Relaxed structures: Bi(0001) on Nb2O5(111) (B-type pentoxide structure)

The metal film is strained to fit the substrate, and the learned potential PET-MAD placed it. DFT then relaxed the substrate's upper half and the film's two nearest planes, with the rest of the film rigid.

The strained film alone (36 Bi atoms), relaxed in r2SCAN+rVV10:
36
Lattice="-0.386 7.3714 0 -13.6707 0 0 0 0 33.3245" pbc="T T F"
Bi -12.786 1.716 17.54
Bi -8.234 1.725 17.547
Bi -3.678 1.714 17.546
Bi -6.148 5.394 17.541
Bi -1.59 5.395 17.542
Bi -10.703 5.393 17.553
Bi -10.548 2.89 19.216
Bi -5.985 2.895 19.21
Bi -1.427 2.892 19.204
Bi -13.019 6.587 19.202
Bi -8.455 6.589 19.202
Bi -3.901 6.574 19.201
Bi -10.247 0.272 21.809
Bi -5.69 0.272 21.809
Bi -1.133 0.272 21.809
Bi -12.718 3.958 21.809
Bi -8.161 3.958 21.809
Bi -3.604 3.958 21.809
Bi -12.59 1.501 23.422
Bi -8.033 1.501 23.422
Bi -3.476 1.501 23.422
Bi -10.504 5.187 23.422
Bi -5.947 5.187 23.422
Bi -1.39 5.187 23.422
Bi -10.376 2.73 25.82
Bi -5.819 2.73 25.82
Bi -1.262 2.73 25.82
Bi -12.847 6.415 25.82
Bi -8.29 6.415 25.82
Bi -3.733 6.415 25.82
Bi -10.247 0.272 27.433
Bi -5.69 0.272 27.433
Bi -1.133 0.272 27.433
Bi -12.718 3.958 27.433
Bi -8.161 3.958 27.433
Bi -3.604 3.958 27.433

The substrate's slab alone (24 Nb and 60 O atoms), relaxed in r2SCAN+rVV10:
84
Lattice="-0.386 7.3714 0 -13.6707 0 0 0 0 33.3245" pbc="T T F"
O -11.094 1.034 5.5
O -4.258 1.034 5.5
O -13.673 7.089 5.931
O -6.838 7.089 5.931
O -11.265 4.895 5.97
O -4.43 4.895 5.97
O -13.104 2.934 6.225
O -6.268 2.934 6.225
Nb -11.212 2.632 6.435
Nb -4.377 2.632 6.435
O -9.224 2.813 6.386
O -2.388 2.813 6.386
Nb -11.564 6.618 6.453
Nb -4.729 6.618 6.453
O -9.759 7.046 7.075
O -2.923 7.046 7.075
O -7.912 5.018 7.196
O -1.076 5.018 7.196
Nb -7.738 3.211 7.415
Nb -0.902 3.211 7.415
Nb -7.863 6.946 7.417
Nb -1.027 6.946 7.417
O -12.56 6.429 7.998
O -5.725 6.429 7.998
O -11.34 2.026 8.12
O -4.505 2.026 8.12
O -7.093 1.318 8.31
O -0.257 1.318 8.31
O -13.131 3.811 9.027
O -6.296 3.811 9.027
O -8.887 3.158 9.089
O -2.051 3.158 9.089
O -7.928 6.174 9.511
O -1.093 6.174 9.511
Nb -12.725 5.501 9.843
O -10.812 5.498 9.834
Nb -5.89 5.501 9.843
O -3.977 5.498 9.834
Nb -12.562 1.869 9.9
Nb -5.727 1.869 9.9
O -12.221 0.139 10.266
O -5.386 0.139 10.266
O -9.345 0.739 10.394
O -2.51 0.739 10.394
O -11.163 2.763 10.799
Nb -9.237 2.79 10.805
O -4.327 2.763 10.799
Nb -2.402 2.79 10.805
Nb -9.369 6.391 10.778
Nb -2.534 6.391 10.778
O -7.203 2.093 11.146
O -0.367 2.093 11.146
O -8.827 4.451 11.64
O -1.991 4.451 11.64
O -13.073 5.1 11.578
O -6.238 5.1 11.578
O -8.023 6.942 12.351
O -1.188 6.942 12.351
O -10.613 6.23 12.551
O -3.778 6.23 12.551
O -9.406 1.844 12.651
O -2.571 1.844 12.651
Nb -7.257 1.336 13.233
Nb -0.422 1.336 13.233
Nb -7.364 5.069 13.257
Nb -0.529 5.069 13.257
O -7.204 3.256 13.471
O -0.369 3.256 13.471
O -12.202 1.226 13.579
O -5.367 1.226 13.579
Nb -10.392 1.651 14.197
Nb -3.556 1.651 14.197
Nb -10.731 5.636 14.238
Nb -3.896 5.636 14.238
O -12.727 5.466 14.293
O -5.891 5.466 14.293
O -8.841 5.342 14.444
O -2.006 5.342 14.444
O -8.284 1.184 14.714
O -1.448 1.184 14.714
O -10.689 3.377 14.685
O -3.853 3.377 14.685
O -10.857 7.244 15.16
O -4.021 7.244 15.16

The strained film alone (36 Bi atoms), relaxed in r2SCAN+rVV10:
36
Lattice="-0.386 7.3714 0 -13.6707 0 0 0 0 33.3245" pbc="T T F"
Bi -13.107 1.797 16.695
Bi -8.55 1.797 16.695
Bi -3.993 1.797 16.695
Bi -11.021 5.482 16.695
Bi -6.464 5.482 16.695
Bi -1.907 5.482 16.695
Bi -10.861 2.977 18.356
Bi -6.304 2.977 18.356
Bi -1.747 2.976 18.356
Bi -13.332 6.662 18.356
Bi -8.775 6.662 18.356
Bi -4.218 6.662 18.356
Bi -10.522 0.322 21.002
Bi -5.965 0.322 21.002
Bi -1.408 0.322 21.002
Bi -12.993 4.007 21.002
Bi -8.436 4.007 21.002
Bi -3.879 4.007 21.002
Bi -12.864 1.55 22.615
Bi -8.307 1.55 22.615
Bi -3.75 1.55 22.615
Bi -10.779 5.236 22.615
Bi -6.222 5.236 22.615
Bi -1.665 5.236 22.615
Bi -10.65 2.779 25.013
Bi -6.093 2.779 25.013
Bi -1.536 2.779 25.013
Bi -13.122 6.464 25.013
Bi -8.565 6.464 25.013
Bi -4.008 6.464 25.013
Bi -10.522 0.322 26.626
Bi -5.965 0.322 26.626
Bi -1.408 0.322 26.626
Bi -12.993 4.007 26.626
Bi -8.436 4.007 26.626
Bi -3.879 4.007 26.626
